Relaxed crystal structures

GdGa4 (Imma), relaxed in r2SCAN:
{"group": "Imma", "cell": {"a": 4.436, "b": 6.338, "c": 13.461}, "sites": [["Gd", "4e", 0, 0.25, 0.3845], ["Ga", "4a", 0, 0, 0], ["Ga", "4e", 0, 0.25, 0.6077], ["Ga", "8h", 0, 0.0435, 0.8018]]}

ZrHgGa (Cmmm), relaxed in r2SCAN:
{"group": "Cmmm", "cell": {"a": 13.862, "b": 4.023, "c": 4.267}, "sites": [["Zr", "4g", 0.3368, 0, 0], ["Ga", "4h", 0.1858, 0, 0.5], ["Hg", "2a", 0, 0, 0], ["Hg", "2c", 0.5, 0, 0.5]]}

YZr2CuGa2 (Cmcm), relaxed in r2SCAN:
{"group": "Cmcm", "cell": {"a": 3.86, "b": 32.156, "c": 3.896}, "sites": [["Zr", "4c", 0, 0.0463, 0.25], ["Zr", "4c", 0, 0.387, 0.25], ["Y", "4c", 0, 0.7102, 0.25], ["Ga", "4c", 0, 0.4746, 0.25], ["Ga", "4c", 0, 0.1338, 0.25], ["Cu", "4c", 0, 0.8156, 0.25]]}

YHf2CuGa2 (Cmcm), relaxed in r2SCAN:
{"group": "Cmcm", "cell": {"a": 3.821, "b": 31.952, "c": 3.856}, "sites": [["Hf", "4c", 0, 0.0461, 0.25], ["Hf", "4c", 0, 0.3882, 0.25], ["Y", "4c", 0, 0.7095, 0.25], ["Ga", "4c", 0, 0.4746, 0.25], ["Ga", "4c", 0, 0.1327, 0.25], ["Cu", "4c", 0, 0.8171, 0.25]]}

YZr2CuGa2 (Cmcm), no spin, relaxed in r2SCAN:
{"group": "Cmcm", "cell": {"a": 3.933, "b": 31.999, "c": 3.841}, "sites": [["Y", "4c", 0, 0.0519, 0.25], ["Cu", "4c", 0, 0.4744, 0.25], ["Zr", "4c", 0, 0.7155, 0.25], ["Zr", "4c", 0, 0.3745, 0.25], ["Ga", "4c", 0, 0.1446, 0.25], ["Ga", "4c", 0, 0.8039, 0.25]]}

LuZr2CuGa2 (Cmcm), no spin, relaxed in r2SCAN:
{"group": "Cmcm", "cell": {"a": 3.722, "b": 31.381, "c": 4.011}, "sites": [["Zr", "4c", 0, 0.0492, 0.25], ["Zr", "4c", 0, 0.3851, 0.25], ["Lu", "4c", 0, 0.713, 0.25], ["Ga", "4c", 0, 0.4742, 0.25], ["Cu", "4c", 0, 0.1394, 0.25], ["Ga", "4c", 0, 0.8125, 0.25]]}

YZr2CuGa2 (Cmcm), relaxed in r2SCAN:
{"group": "Cmcm", "cell": {"a": 3.996, "b": 32.039, "c": 3.775}, "sites": [["Zr", "4c", 0, 0.0456, 0.25], ["Zr", "4c", 0, 0.3867, 0.25], ["Y", "4c", 0, 0.7897, 0.25], ["Ga", "4c", 0, 0.4741, 0.25], ["Ga", "4c", 0, 0.1336, 0.25], ["Cu", "4c", 0, 0.6841, 0.25]]}

LuZrHgGa2 (Cmmm), relaxed in r2SCAN:
{"group": "Cmmm", "cell": {"a": 9.947, "b": 9.825, "c": 4.092}, "sites": [["Lu", "4h", 0.1721, 0, 0.5], ["Zr", "4j", 0, 0.3284, 0.5], ["Ga", "4g", 0.3771, 0, 0], ["Ga", "4i", 0, 0.1307, 0], ["Hg", "4e", 0.25, 0.25, 0]]}

LuZrHgGa2 (P4/mbm), no spin, relaxed in r2SCAN:
{"group": "P4/mbm", "cell": {"a": 6.923, "c": 8.36}, "sites": [["Zr", "4g", 0.1684, 0.6684, 0], ["Lu", "4h", 0.171, 0.671, 0.5], ["Ga", "8k", 0.3718, 0.8718, 0.2459], ["Hg", "4e", 0, 0, 0.2299]]}

LuZrHgGa2 (Cmmm), relaxed in PBE:
{"group": "Cmmm", "cell": {"a": 10.073, "b": 9.927, "c": 4.089}, "sites": [["Lu", "4h", 0.1719, 0, 0.5], ["Zr", "4j", 0, 0.3291, 0.5], ["Ga", "4g", 0.3771, 0, 0], ["Ga", "4i", 0, 0.1314, 0], ["Hg", "4e", 0.25, 0.25, 0]]}

LuZrHgGa2 (P42/mnm), relaxed in PBE:
{"group": "P4_2/mnm", "cell": {"a": 6.981, "c": 8.378}, "sites": [["Lu", "4f", 0.1722, 0.1722, 0], ["Zr", "4g", 0.3326, 0.6674, 0], ["Ga", "8j", 0.3712, 0.3712, 0.2524], ["Hg", "4d", 0, 0.5, 0.25]]}

LuZrHgGa2 (Pmc21), relaxed in PBE:
{"group": "Pmc2_1", "cell": {"a": 4.177, "b": 7.021, "c": 6.975}, "sites": [["Lu", "2b", 0.5, 0.9206, 0.672], ["Zr", "2b", 0.5, 0.5798, 0.3311], ["Ga", "2a", 0, 0.1379, 0.8677], ["Ga", "2a", 0, 0.3946, 0.1254], ["Hg", "2a", 0, 0.7585, -0.008]]}

YHfHgGa2 (Pmc21), no spin, relaxed in r2SCAN:
{"group": "Pmc2_1", "cell": {"a": 4.211, "b": 6.982, "c": 6.932}, "sites": [["Y", "2b", 0.5, 0.9203, 0.672], ["Hf", "2b", 0.5, 0.5743, 0.3343], ["Ga", "2a", 0, 0.1501, 0.8647], ["Ga", "2a", 0, 0.4015, 0.1262], ["Hg", "2a", 0, 0.7624, 0.9891]]}

LuZrHgGa2 (Pmc21), relaxed in r2SCAN:
{"group": "Pmc2_1", "cell": {"a": 4.183, "b": 6.933, "c": 6.891}, "sites": [["Lu", "2b", 0.5, 0.9204, 0.672], ["Zr", "2b", 0.5, 0.58, 0.33], ["Ga", "2a", 0, 0.1371, 0.8674], ["Ga", "2a", 0, 0.3938, 0.125], ["Hg", "2a", 0, 0.7588, 0.9918]]}
